Relaxed structures: Sc3PtC

One point defect at a time was put into Sc3PtC: Sc vacancy (13-fold site); Pt vacancy; Sc-on-Pt antisite. The perfect cell has 30 atoms. Its lattice was held, and the atoms relaxed.

A neutral Pt vacancy in Sc3PtC (Imma), 30-atom cell, relaxed in r2SCAN:
{"group": "Imm2", "cell": {"a": 8.791, "b": 18.946, "c": 6.27}, "sites": [["C", "4c", 0.2437, 0.5, 0.7552], ["C", "8e", 0.2464, 0.335, 0.2475], ["Pt", "2a", 0, 0, 0.7455], ["Pt", "4d", 0, 0.1648, 0.2533], ["Pt", "4d", 0, 0.3322, 0.7338], ["Sc", "2a", 0, 0, 0.1603], ["Sc", "2b", 0, 0.5, 0.8456], ["Sc", "4d", 0, 0.1671, 0.8337], ["Sc", "4d", 0, 0.3257, 0.1581], ["Sc", "8e", 0.1973, 0.0836, 0.5024], ["Sc", "8e", 0.2021, 0.2482, 0.4917], ["Sc", "8e", 0.2105, 0.4129, 0.5134]]}

A neutral Pt vacancy in Sc3PtC (Imma), 30-atom cell, relaxed in PBEsol:
{"group": "Imm2", "cell": {"a": 8.712, "b": 18.717, "c": 6.243}, "sites": [["C", "4c", 0.2437, 0.5, 0.7538], ["C", "8e", 0.2468, 0.3349, 0.2482], ["Pt", "2a", 0, 0, 0.7438], ["Pt", "4d", 0, 0.1658, 0.2535], ["Pt", "4d", 0, 0.3332, 0.7362], ["Sc", "2a", 0, 0, 0.1598], ["Sc", "2b", 0, 0.5, 0.8479], ["Sc", "4d", 0, 0.1657, 0.8337], ["Sc", "4d", 0, 0.3249, 0.1597], ["Sc", "8e", 0.1981, 0.0843, 0.4992], ["Sc", "8e", 0.2026, 0.2493, 0.4963], ["Sc", "8e", 0.209, 0.4139, 0.51]]}

A neutral Sc-on-Pt antisite in Sc3PtC (Imma), 30-atom cell, relaxed in r2SCAN:
{"group": "Imm2", "cell": {"a": 8.791, "b": 18.946, "c": 6.27}, "sites": [["C", "4c", 0.2467, 0.5, 0.7502], ["C", "8e", 0.2488, 0.3334, 0.2422], ["Pt", "2a", 0, 0, 0.7537], ["Pt", "4d", 0, 0.1599, 0.2433], ["Pt", "4d", 0, 0.3277, 0.7254], ["Sc", "2a", 0, 0, 0.1783], ["Sc", "2b", 0, 0.5, 0.3118], ["Sc", "2b", 0, 0.5, 0.8121], ["Sc", "4d", 0, 0.1789, 0.8155], ["Sc", "4d", 0, 0.3311, 0.1602], ["Sc", "8e", 0.2002, 0.0786, 0.5231], ["Sc", "8e", 0.205, 0.2399, 0.4579], ["Sc", "8e", 0.2367, 0.401, 0.5404]]}

A neutral Sc-on-Pt antisite in Sc3PtC (Imma), 30-atom cell, relaxed in PBEsol:
{"group": "Imm2", "cell": {"a": 8.712, "b": 18.717, "c": 6.243}, "sites": [["C", "4c", 0.2478, 0, 0.7526], ["C", "8e", 0.2482, 0.1663, 0.2432], ["Pt", "2b", 0, 0.5, 0.7568], ["Pt", "4d", 0, 0.1721, 0.7268], ["Pt", "4d", 0, 0.3395, 0.2433], ["Sc", "2a", 0, 0, 0.3025], ["Sc", "2a", 0, 0, 0.8055], ["Sc", "2b", 0, 0.5, 0.179], ["Sc", "4d", 0, 0.1697, 0.1605], ["Sc", "4d", 0, 0.3222, 0.8156], ["Sc", "8e", 0.2003, 0.4212, 0.5215], ["Sc", "8e", 0.2056, 0.2597, 0.4606], ["Sc", "8e", 0.2359, 0.0984, 0.5393]]}
